Relaxed structures from a DFT study of ZnEt2 adsorbed on bare Pd(111)

They can include metastable forms and reference structures, such as a clean host or a free molecule. Learned potentials proposed many of the starting structures, and made any amorphous part.

A slab (C4H10Pd64Zn), relaxed in r2SCAN+rVV10 with the first 32 atoms held:
79
Lattice="11.0037 0 0 -5.5019 9.5295 0 0 0 31" pbc="T T F"
Pd 0 1.589 5
Pd 2.751 1.589 5
Pd 5.503 1.589 5
Pd 8.254 1.589 5
Pd -1.375 3.971 5
Pd 1.375 3.971 5
Pd 4.127 3.971 5
Pd 6.878 3.971 5
Pd -2.751 6.354 5
Pd 0 6.354 5
Pd 2.751 6.354 5
Pd 5.503 6.354 5
Pd -4.127 8.736 5
Pd -1.375 8.736 5
Pd 1.375 8.736 5
Pd 4.127 8.736 5
Pd 1.375 0.794 7.246
Pd 4.127 0.794 7.246
Pd 6.878 0.794 7.246
Pd 9.629 0.794 7.246
Pd 0 3.177 7.246
Pd 2.751 3.177 7.246
Pd 5.503 3.177 7.246
Pd 8.254 3.177 7.246
Pd -1.375 5.559 7.246
Pd 1.375 5.559 7.246
Pd 4.127 5.559 7.246
Pd 6.878 5.559 7.246
Pd -2.751 7.942 7.246
Pd 0 7.942 7.246
Pd 2.751 7.942 7.246
Pd 5.503 7.942 7.246
Pd -0.002 0.003 9.48
Pd 2.749 0.002 9.476
Pd 5.5 0.005 9.481
Pd -1.376 2.389 9.48
Pd 1.373 2.383 9.482
Pd 4.127 2.383 9.483
Pd 6.875 2.391 9.483
Pd -2.754 4.781 9.517
Pd 0.001 4.768 9.476
Pd 2.751 4.764 9.48
Pd 5.502 4.769 9.483
Pd -4.119 7.144 9.508
Pd -1.385 7.143 9.502
Pd 1.37 7.148 9.477
Pd 4.129 7.147 9.48
Pd 2.748 9.526 9.47
Pd 2.754 1.593 11.736
Pd 8.254 1.56 11.723
Pd -1.361 3.98 11.741
Pd 1.377 3.971 11.741
Pd 4.129 3.97 11.74
Pd 2.754 6.35 11.735
Pd 0.006 6.353 11.737
Pd 5.5 6.354 11.746
Pd -4.131 8.749 11.732
Pd -1.366 8.744 11.727
Pd 1.38 8.731 11.736
Pd 4.129 8.735 11.738
Pd 0.004 1.59 11.753
Pd 5.505 1.59 11.755
Pd 6.868 3.975 11.766
Pd -2.75 6.377 11.908
Zn 8.242 3.089 13.681
C -2.705 6.624 13.936
H -2.251 7.61 14.081
H 6.246 7.276 14.214
H -2.005 5.848 14.259
H 6.484 5.529 14.417
C 6.941 6.51 14.578
H -0.348 2.041 15.177
H -0.209 3.791 15.185
C 8.77 3.064 15.567
C -0.715 2.949 15.663
H 7.034 6.654 15.665
H 8.266 2.214 16.033
H 8.394 3.976 16.039
H -0.383 2.917 16.706

A slab (C4H10Pd64Zn), relaxed in r2SCAN+rVV10 with the first 32 atoms held:
79
Lattice="11.0037 0 0 -5.5019 9.5295 0 0 0 31" pbc="T T F"
Pd 0 1.589 5
Pd 2.751 1.589 5
Pd 5.503 1.589 5
Pd 8.254 1.589 5
Pd -1.375 3.971 5
Pd 1.375 3.971 5
Pd 4.127 3.971 5
Pd 6.878 3.971 5
Pd -2.751 6.354 5
Pd 0 6.354 5
Pd 2.751 6.354 5
Pd 5.503 6.354 5
Pd -4.127 8.736 5
Pd -1.375 8.736 5
Pd 1.375 8.736 5
Pd 4.127 8.736 5
Pd 1.375 0.794 7.246
Pd 4.127 0.794 7.246
Pd 6.878 0.794 7.246
Pd 9.629 0.794 7.246
Pd 0 3.177 7.246
Pd 2.751 3.177 7.246
Pd 5.503 3.177 7.246
Pd 8.254 3.177 7.246
Pd -1.375 5.559 7.246
Pd 1.375 5.559 7.246
Pd 4.127 5.559 7.246
Pd 6.878 5.559 7.246
Pd -2.751 7.942 7.246
Pd 0 7.942 7.246
Pd 2.751 7.942 7.246
Pd 5.503 7.942 7.246
Pd 0.001 0.001 9.481
Pd 1.369 2.389 9.468
Pd 4.13 2.384 9.479
Pd 6.879 2.384 9.477
Pd 9.625 2.383 9.478
Pd -2.753 4.77 9.479
Pd -0.001 4.772 9.479
Pd 2.751 4.767 9.482
Pd 5.5 4.765 9.482
Pd 4.128 7.147 9.475
Pd -4.126 7.151 9.483
Pd -1.374 7.152 9.485
Pd 1.379 7.158 9.504
Pd -2.745 9.527 9.486
Pd 0.012 9.522 9.52
Pd 2.741 9.523 9.503
Pd 0.002 1.591 11.738
Pd 2.722 1.604 11.718
Pd 5.517 1.593 11.741
Pd 8.261 1.586 11.735
Pd -1.37 3.974 11.736
Pd 1.376 3.973 11.739
Pd 6.884 3.969 11.737
Pd 2.764 6.344 11.734
Pd 5.513 6.349 11.736
Pd -2.74 6.354 11.739
Pd 0.009 6.354 11.738
Pd 4.147 8.731 11.727
Pd 4.132 3.969 11.754
Pd -4.119 8.734 11.755
Pd -1.37 8.728 11.776
Pd 1.401 8.724 11.914
Zn 4.039 0.846 13.681
C 1.604 8.611 13.945
H 2.239 7.735 14.105
H 8.691 0.547 14.189
H 0.586 8.393 14.282
H 7.054 1.214 14.366
C 7.679 0.336 14.554
H 5.452 3.131 15.108
H 3.734 3.498 15.098
H 7.752 0.215 15.645
C 4.179 1.411 15.552
C 4.502 2.901 15.599
H 4.952 0.807 16.034
H 3.225 1.185 16.033
H 4.573 3.262 16.631

A slab (C4H10Pd64Zn), relaxed in r2SCAN+rVV10 with the first 32 atoms held:
79
Lattice="11.0037 0 0 -5.5019 9.5295 0 0 0 31" pbc="T T F"
Pd 0 1.589 5
Pd 2.751 1.589 5
Pd 5.503 1.589 5
Pd 8.254 1.589 5
Pd -1.375 3.971 5
Pd 1.375 3.971 5
Pd 4.127 3.971 5
Pd 6.878 3.971 5
Pd -2.751 6.354 5
Pd 0 6.354 5
Pd 2.751 6.354 5
Pd 5.503 6.354 5
Pd -4.127 8.736 5
Pd -1.375 8.736 5
Pd 1.375 8.736 5
Pd 4.127 8.736 5
Pd 1.375 0.794 7.246
Pd 4.127 0.794 7.246
Pd 6.878 0.794 7.246
Pd 9.629 0.794 7.246
Pd 0 3.177 7.246
Pd 2.751 3.177 7.246
Pd 5.503 3.177 7.246
Pd 8.254 3.177 7.246
Pd -1.375 5.559 7.246
Pd 1.375 5.559 7.246
Pd 4.127 5.559 7.246
Pd 6.878 5.559 7.246
Pd -2.751 7.942 7.246
Pd 0 7.942 7.246
Pd 2.751 7.942 7.246
Pd 5.503 7.942 7.246
Pd 0 0.006 9.48
Pd 2.752 0.009 9.484
Pd 5.5 0 9.482
Pd 8.255 0.002 9.484
Pd -1.379 2.389 9.474
Pd 1.381 2.4 9.516
Pd 4.126 2.384 9.484
Pd 6.875 2.382 9.48
Pd -2.75 4.766 9.479
Pd 0.006 4.763 9.507
Pd 2.74 4.76 9.503
Pd 5.495 4.765 9.479
Pd 1.374 7.149 9.475
Pd 6.877 7.144 9.471
Pd -1.376 7.151 9.481
Pd 4.126 7.152 9.479
Pd -0.012 1.604 11.729
Pd 5.507 1.586 11.739
Pd 8.259 1.591 11.742
Pd -1.377 3.973 11.743
Pd 4.132 3.969 11.739
Pd 6.883 3.968 11.735
Pd -2.745 6.349 11.739
Pd 0 6.363 11.734
Pd 2.764 6.365 11.723
Pd 5.51 6.352 11.735
Pd -4.115 8.707 11.725
Pd 1.383 8.74 11.737
Pd 2.764 1.585 11.772
Pd -1.367 8.734 11.754
Pd 4.134 8.739 11.754
Pd 1.378 3.995 11.909
Zn 1.343 0.706 13.68
C 1.343 4.243 13.937
H 0.92 5.241 14.087
H 3.415 4.836 14.211
H 0.622 3.488 14.262
H 3.13 3.094 14.399
C 2.701 4.085 14.571
H 9.898 1.787 15.139
H 9.785 0.035 15.159
C 0.792 0.785 15.558
C 10.275 0.888 15.636
H 2.616 4.22 15.66
H 1.287 1.643 16.021
H -4.338 9.41 16.045
H 9.931 0.923 16.676

A slab (C4H10Pd64Zn), relaxed in r2SCAN+rVV10 with the first 32 atoms held:
79
Lattice="11.0037 0 0 -5.5019 9.5295 0 0 0 31" pbc="T T F"
Pd 0 1.589 5
Pd 2.751 1.589 5
Pd 5.503 1.589 5
Pd 8.254 1.589 5
Pd -1.375 3.971 5
Pd 1.375 3.971 5
Pd 4.127 3.971 5
Pd 6.878 3.971 5
Pd -2.751 6.354 5
Pd 0 6.354 5
Pd 2.751 6.354 5
Pd 5.503 6.354 5
Pd -4.127 8.736 5
Pd -1.375 8.736 5
Pd 1.375 8.736 5
Pd 4.127 8.736 5
Pd 1.375 0.794 7.246
Pd 4.127 0.794 7.246
Pd 6.878 0.794 7.246
Pd 9.629 0.794 7.246
Pd 0 3.177 7.246
Pd 2.751 3.177 7.246
Pd 5.503 3.177 7.246
Pd 8.254 3.177 7.246
Pd -1.375 5.559 7.246
Pd 1.375 5.559 7.246
Pd 4.127 5.559 7.246
Pd 6.878 5.559 7.246
Pd -2.751 7.942 7.246
Pd 0 7.942 7.246
Pd 2.751 7.942 7.246
Pd 5.503 7.942 7.246
Pd 0.001 -0.001 9.481
Pd 5.496 0 9.481
Pd 8.249 0.003 9.477
Pd 1.373 2.384 9.481
Pd 4.125 2.382 9.477
Pd 6.876 2.394 9.502
Pd 9.626 2.379 9.478
Pd -0.008 4.76 9.481
Pd 2.747 4.763 9.478
Pd 5.506 4.76 9.507
Pd 8.237 4.756 9.519
Pd -1.385 7.143 9.484
Pd 1.377 7.149 9.469
Pd 4.127 7.144 9.479
Pd 6.875 7.144 9.483
Pd -2.752 9.527 9.483
Pd 0.002 1.584 11.742
Pd 2.745 1.58 11.735
Pd 5.497 1.573 11.73
Pd 8.264 1.578 11.734
Pd -1.376 3.951 11.746
Pd 4.108 3.971 11.73
Pd 0.026 6.364 11.722
Pd 2.753 6.351 11.737
Pd 5.5 6.353 11.743
Pd -4.125 8.727 11.742
Pd 1.383 8.727 11.733
Pd 4.133 8.729 11.735
Pd 1.374 3.965 11.752
Pd -2.762 6.351 11.768
Pd -1.378 8.726 11.754
Pd 6.85 3.952 11.91
Zn -1.278 5.616 13.684
C 6.545 3.846 13.929
H 5.516 1.927 14.043
H 5.658 4.463 14.104
H 7.279 1.829 14.275
H 7.429 4.352 14.325
C 6.395 2.446 14.461
H 0.063 3.377 15.249
H -1.661 3.051 15.305
H 6.239 2.477 15.549
C -1.153 5.157 15.585
C -0.869 3.667 15.741
H -0.35 5.769 16.005
H -2.086 5.452 16.071
H -0.784 3.385 16.797

A slab (C4H10Pd64Zn), relaxed in r2SCAN+rVV10 with the first 32 atoms held:
79
Lattice="11.0037 0 0 -5.5019 9.5295 0 0 0 31" pbc="T T F"
Pd 0 1.589 5
Pd 2.751 1.589 5
Pd 5.503 1.589 5
Pd 8.254 1.589 5
Pd -1.375 3.971 5
Pd 1.375 3.971 5
Pd 4.127 3.971 5
Pd 6.878 3.971 5
Pd -2.751 6.354 5
Pd 0 6.354 5
Pd 2.751 6.354 5
Pd 5.503 6.354 5
Pd -4.127 8.736 5
Pd -1.375 8.736 5
Pd 1.375 8.736 5
Pd 4.127 8.736 5
Pd 1.375 0.794 7.246
Pd 4.127 0.794 7.246
Pd 6.878 0.794 7.246
Pd 9.629 0.794 7.246
Pd 0 3.177 7.246
Pd 2.751 3.177 7.246
Pd 5.503 3.177 7.246
Pd 8.254 3.177 7.246
Pd -1.375 5.559 7.246
Pd 1.375 5.559 7.246
Pd 4.127 5.559 7.246
Pd 6.878 5.559 7.246
Pd -2.751 7.942 7.246
Pd 0 7.942 7.246
Pd 2.751 7.942 7.246
Pd 5.503 7.942 7.246
Pd 8.247 0.004 9.479
Pd 10.999 0.002 9.482
Pd -1.378 2.388 9.486
Pd 1.374 2.376 9.475
Pd 4.126 2.382 9.478
Pd 6.878 2.388 9.48
Pd -2.749 4.78 9.513
Pd -0.003 4.764 9.49
Pd 2.753 4.769 9.475
Pd 5.503 4.765 9.477
Pd -4.123 7.143 9.504
Pd -1.391 7.142 9.503
Pd 1.371 7.147 9.48
Pd 4.123 7.15 9.48
Pd -2.753 9.528 9.478
Pd -0.004 9.527 9.479
Pd 0.009 1.587 11.747
Pd 2.761 1.58 11.738
Pd 5.508 1.583 11.735
Pd 8.259 1.587 11.741
Pd 1.411 3.948 11.73
Pd 4.135 3.965 11.735
Pd 6.884 3.969 11.738
Pd 2.752 6.346 11.745
Pd -0.001 6.37 11.742
Pd 5.49 6.355 11.732
Pd -4.131 8.741 11.735
Pd -1.371 8.732 11.736
Pd 1.379 8.732 11.742
Pd 4.123 8.736 11.74
Pd -1.375 3.961 11.772
Pd -2.768 6.36 11.906
Zn 0.1 4.72 13.681
C -2.987 6.501 13.934
H -3.645 7.363 14.082
H 6.468 5.001 14.203
H -1.976 6.75 14.268
H 8.12 4.377 14.387
C 7.475 5.243 14.563
H 0.316 7.391 15.142
H 1.903 6.644 15.19
C 0.269 5.246 15.561
C 0.911 6.627 15.65
H 7.4 5.38 15.652
H -0.729 5.226 16.006
H 0.874 4.483 16.057
H 1.029 6.945 16.692

A slab (C4H10Pd64Zn), relaxed in r2SCAN+rVV10 with the first 32 atoms held:
79
Lattice="11.0037 0 0 -5.5019 9.5295 0 0 0 31" pbc="T T F"
Pd 0 1.589 5
Pd 2.751 1.589 5
Pd 5.503 1.589 5
Pd 8.254 1.589 5
Pd -1.375 3.971 5
Pd 1.375 3.971 5
Pd 4.127 3.971 5
Pd 6.878 3.971 5
Pd -2.751 6.354 5
Pd 0 6.354 5
Pd 2.751 6.354 5
Pd 5.503 6.354 5
Pd -4.127 8.736 5
Pd -1.375 8.736 5
Pd 1.375 8.736 5
Pd 4.127 8.736 5
Pd 1.375 0.794 7.246
Pd 4.127 0.794 7.246
Pd 6.878 0.794 7.246
Pd 9.629 0.794 7.246
Pd 0 3.177 7.246
Pd 2.751 3.177 7.246
Pd 5.503 3.177 7.246
Pd 8.254 3.177 7.246
Pd -1.375 5.559 7.246
Pd 1.375 5.559 7.246
Pd 4.127 5.559 7.246
Pd 6.878 5.559 7.246
Pd -2.751 7.942 7.246
Pd 0 7.942 7.246
Pd 2.751 7.942 7.246
Pd 5.503 7.942 7.246
Pd -0.001 0.002 9.48
Pd 2.752 0.001 9.481
Pd -1.375 2.385 9.481
Pd 1.377 2.386 9.48
Pd 4.126 2.38 9.479
Pd 6.874 2.382 9.477
Pd 0 4.77 9.485
Pd 2.748 4.771 9.48
Pd 5.501 4.766 9.479
Pd 8.254 4.759 9.476
Pd -1.373 7.15 9.49
Pd 4.125 7.146 9.477
Pd -4.129 7.152 9.476
Pd 1.375 7.162 9.512
Pd 0.012 9.527 9.507
Pd 2.744 9.525 9.5
Pd 0.008 1.589 11.739
Pd 2.752 1.587 11.745
Pd 5.501 1.588 11.739
Pd 8.263 1.593 11.728
Pd -1.371 3.971 11.749
Pd 1.377 3.969 11.743
Pd 4.128 3.967 11.734
Pd 6.878 3.964 11.737
Pd -2.779 6.335 11.726
Pd 2.753 6.349 11.74
Pd 5.501 6.351 11.738
Pd -4.122 8.733 11.747
Pd 4.141 8.736 11.731
Pd -1.376 8.755 11.746
Pd 0.01 6.342 11.769
Pd 1.394 8.742 11.903
Zn -1.452 7.086 13.681
C 1.584 8.902 13.932
H 7.726 0.25 14.075
H 3.159 7.433 14.214
H 0.567 9.135 14.258
H 1.519 6.782 14.406
C 2.148 7.661 14.573
H 3.712 0.231 15.101
H -3.349 8.955 15.136
C -1.67 7.625 15.552
C -2.364 8.982 15.611
H 2.221 7.811 15.661
H -2.254 6.846 16.049
H -0.679 7.649 16.013
H -2.51 9.31 16.647

A slab (C4H10Pd64Zn), relaxed in rev-vdW-DF2 with the first 32 atoms held:
79
Lattice="11.0752 0 0 -5.5376 9.5914 0 0 0 31.2015" pbc="T T F"
Pd 0 1.599 5.032
Pd 2.769 1.599 5.032
Pd 5.539 1.599 5.032
Pd 8.308 1.599 5.032
Pd -1.384 3.997 5.032
Pd 1.384 3.997 5.032
Pd 4.154 3.997 5.032
Pd 6.923 3.997 5.032
Pd -2.769 6.395 5.032
Pd 0 6.395 5.032
Pd 2.769 6.395 5.032
Pd 5.539 6.395 5.032
Pd -4.154 8.793 5.032
Pd -1.384 8.793 5.032
Pd 1.384 8.793 5.032
Pd 4.154 8.793 5.032
Pd 1.384 0.799 7.293
Pd 4.154 0.799 7.293
Pd 6.923 0.799 7.293
Pd 9.692 0.799 7.293
Pd 0 3.198 7.293
Pd 2.769 3.198 7.293
Pd 5.539 3.198 7.293
Pd 8.308 3.198 7.293
Pd -1.384 5.595 7.293
Pd 1.384 5.595 7.293
Pd 4.154 5.595 7.293
Pd 6.923 5.595 7.293
Pd -2.769 7.994 7.293
Pd 0 7.994 7.293
Pd 2.769 7.994 7.293
Pd 5.539 7.994 7.293
Pd -0.003 0.008 9.54
Pd 2.766 0.011 9.543
Pd 5.533 0.002 9.542
Pd 8.306 0.003 9.543
Pd -1.388 2.404 9.535
Pd 4.149 2.4 9.543
Pd 6.918 2.4 9.54
Pd -2.771 4.798 9.539
Pd 5.529 4.798 9.537
Pd -1.388 7.199 9.54
Pd 1.38 7.197 9.535
Pd 4.151 7.199 9.538
Pd 6.919 7.193 9.532
Pd 1.386 2.417 9.578
Pd 0.004 4.795 9.566
Pd 2.754 4.792 9.562
Pd -0.015 1.613 11.81
Pd 2.773 1.601 11.844
Pd 5.536 1.6 11.812
Pd 8.307 1.603 11.812
Pd -1.392 4.001 11.811
Pd 4.153 3.997 11.803
Pd 6.921 3.997 11.807
Pd -2.769 6.394 11.81
Pd -0.007 6.408 11.803
Pd 2.776 6.408 11.793
Pd 5.539 6.395 11.806
Pd -4.15 8.769 11.797
Pd -1.383 8.795 11.823
Pd 1.385 8.8 11.809
Pd 4.154 8.798 11.824
Pd 1.381 4.025 11.989
Zn 1.348 0.695 13.798
C 1.298 4.275 14.037
H 0.799 5.248 14.174
H 0.618 3.467 14.347
H 3.313 5.032 14.383
H 3.169 3.257 14.525
C 2.651 4.213 14.705
H 9.935 0.226 15.579
H -0.859 1.973 15.591
C 0.974 0.776 15.739
H 2.52 4.313 15.802
C -0.509 1.017 16.01
H 1.611 1.574 16.152
H -4.218 9.408 16.151
H 10.362 1.044 17.095

A slab (C4H10Pd64Zn), relaxed in vdW-DF2 with the first 32 atoms held:
79
Lattice="11.5682 0 0 -5.7841 10.0183 0 0 0 32.5903" pbc="T T F"
Pd 0 1.671 5.256
Pd 2.892 1.671 5.256
Pd 5.785 1.671 5.256
Pd 8.677 1.671 5.256
Pd -1.446 4.175 5.256
Pd 1.445 4.175 5.256
Pd 4.339 4.175 5.256
Pd 7.231 4.175 5.256
Pd -2.892 6.68 5.256
Pd 0 6.68 5.256
Pd 2.892 6.68 5.256
Pd 5.785 6.68 5.256
Pd -4.339 9.184 5.256
Pd -1.446 9.184 5.256
Pd 1.445 9.184 5.256
Pd 4.339 9.184 5.256
Pd 1.445 0.835 7.618
Pd 4.339 0.835 7.618
Pd 7.231 0.835 7.618
Pd 10.123 0.835 7.618
Pd 0 3.34 7.618
Pd 2.892 3.34 7.618
Pd 5.785 3.34 7.618
Pd 8.677 3.34 7.618
Pd -1.446 5.844 7.618
Pd 1.445 5.844 7.618
Pd 4.339 5.844 7.618
Pd 7.231 5.844 7.618
Pd -2.892 8.349 7.618
Pd 0 8.349 7.618
Pd 2.892 8.349 7.618
Pd 5.785 8.349 7.618
Pd -0.002 0.012 9.965
Pd 2.887 0.015 9.967
Pd 5.78 0.002 9.961
Pd 8.676 0.004 9.963
Pd -1.448 2.511 9.956
Pd 1.448 2.529 10.014
Pd 4.332 2.506 9.963
Pd 7.226 2.506 9.961
Pd -2.892 5.011 9.959
Pd 0.01 5.004 9.996
Pd 2.87 5.001 9.995
Pd 5.773 5.011 9.957
Pd -1.451 7.519 9.958
Pd 1.442 7.518 9.954
Pd 4.335 7.519 9.958
Pd 7.226 7.513 9.951
Pd -0.011 1.688 12.345
Pd 5.783 1.672 12.331
Pd 8.681 1.675 12.332
Pd -1.453 4.18 12.329
Pd 4.341 4.174 12.319
Pd 7.231 4.174 12.325
Pd -2.891 6.678 12.329
Pd -0.009 6.699 12.317
Pd 2.902 6.692 12.31
Pd 5.787 6.679 12.326
Pd -4.331 9.153 12.325
Pd -1.44 9.187 12.339
Pd 1.45 9.192 12.328
Pd 4.338 9.189 12.342
Pd 2.9 1.676 12.379
Pd 1.439 4.22 12.611
Zn 1.425 0.709 14.373
C 1.295 4.452 14.712
H 0.782 5.408 14.826
H 0.628 3.635 14.988
H 3.283 5.241 15.142
H 3.175 3.476 15.26
C 2.635 4.41 15.43
H 10.556 0.292 16.32
H -0.687 2.023 16.337
C 1.124 0.783 16.377
H 2.458 4.493 16.514
C -0.348 1.058 16.725
H 1.792 1.559 16.757
H -4.321 9.836 16.759
H -0.492 1.075 17.812
